Relaxed structures from a DFT study of the gas-phase ligand exchange Nb(CH3O)5 + SiH2Cl2 → Nb(CH3O)4Cl + SiH2ClOCH3

They can include metastable forms and fragments. Learned potentials proposed many of the starting structures.

A free molecule (4 C, 1 Cl, 12 H, 1 Nb and 4 O atoms, singlet), relaxed in ωB97X-D3(BJ):
22
pbc="F F F"
Nb 0.011 0.152 -0.071
C 2.141 0.025 -2.423
H 1.895 -0.58 -3.313
H 3.192 -0.165 -2.145
H 2.017 1.093 -2.668
O 1.3 -0.321 -1.358
C 0.932 -0.348 2.779
H 0.915 -1.38 3.167
H 1.788 0.184 3.224
H -0.003 0.161 3.064
O 1.081 -0.377 1.374
C -1.103 -2.266 -1.532
H -0.134 -2.269 -2.058
H -1.918 -2.187 -2.268
H -1.216 -3.212 -0.977
O -1.182 -1.181 -0.63
C -2.002 2.118 1.4
H -1.782 2.405 2.442
H -1.751 2.961 0.734
H -3.078 1.894 1.313
O -1.254 0.989 1.043
Cl 0.151 2.304 -1.097

A free molecule (1 C, 1 Cl, 5 H, 1 O and 1 Si atoms, singlet), relaxed in ωB97X-D3(BJ):
9
pbc="F F F"
C -0.704 -0.276 1.148
H -0.583 -0.482 2.221
H -1.392 0.576 1.022
H -1.145 -1.165 0.664
O 0.575 0.025 0.606
Si 0.84 0.172 -0.994
H 2.268 0.492 -1.174
H 0.424 -1.05 -1.719
Cl -0.285 1.707 -1.774

The products' complex (5 C, 2 Cl, 17 H, 1 Nb, 5 O and 1 Si atoms, singlet), relaxed in ωB97X-D3(BJ):
31
pbc="F F F"
Nb 0.191 -0.381 -0.603
C -2.073 1.77 -0.728
H -1.405 2.594 -1.023
H -2.481 1.282 -1.626
H -2.906 2.17 -0.127
O -1.364 0.813 0.043
C -0.007 0.354 -3.63
H 0.633 -0.278 -4.266
H 0.493 1.32 -3.452
H -0.97 0.518 -4.139
O -0.231 -0.297 -2.401
C 1.254 -0.431 2.413
H 1.541 -1.42 2.033
H 0.877 -0.515 3.438
H 2.119 0.248 2.395
O 0.227 0.077 1.552
C 3.265 -1.007 -0.462
H 3.514 0.062 -0.557
H 3.642 -1.391 0.5
H 3.739 -1.572 -1.281
O 1.87 -1.177 -0.529
C -1.836 -2.226 0.819
H -2.629 -1.46 0.831
H -1.417 -2.318 1.836
H -2.266 -3.195 0.519
O -0.827 -1.861 -0.089
Cl 1.357 1.738 -0.802
Si -0.949 1.309 1.852
H -2.31 0.872 2.222
H -0.705 2.682 1.379
Cl -0.342 1.716 3.882

An intermediate (5 C, 2 Cl, 17 H, 1 Nb, 5 O and 1 Si atoms, singlet), relaxed in ωB97X-D3(BJ):
31
pbc="F F F"
Nb 0.144 0.324 0.608
C -2.817 1.291 0.239
H -2.806 1.141 -0.854
H -3.459 0.518 0.694
H -3.241 2.284 0.461
O -1.514 1.214 0.749
C 0.41 1.027 -2.397
H 1.44 0.638 -2.472
H 0.434 2.078 -2.077
H -0.069 0.968 -3.389
O -0.346 0.266 -1.464
C 2.665 2.009 0.599
H 3.181 1.081 0.299
H 3 2.3 1.608
H 2.919 2.816 -0.106
O 1.265 1.817 0.602
C 1.901 -2.255 0.185
H 1.664 -2.714 1.161
H 1.372 -2.811 -0.606
H 2.986 -2.332 0.005
O 1.519 -0.904 0.186
C -1 -0.436 3.333
H -1.789 0.315 3.161
H -0.577 -0.296 4.34
H -1.441 -1.445 3.27
O 0.025 -0.3 2.376
Cl -1.83 -3.255 -2.72
Si -1.002 -1.353 -2.152
H -1.969 -0.568 -2.946
H 0.359 -1.674 -2.632
Cl -1.426 -1.747 -0.064
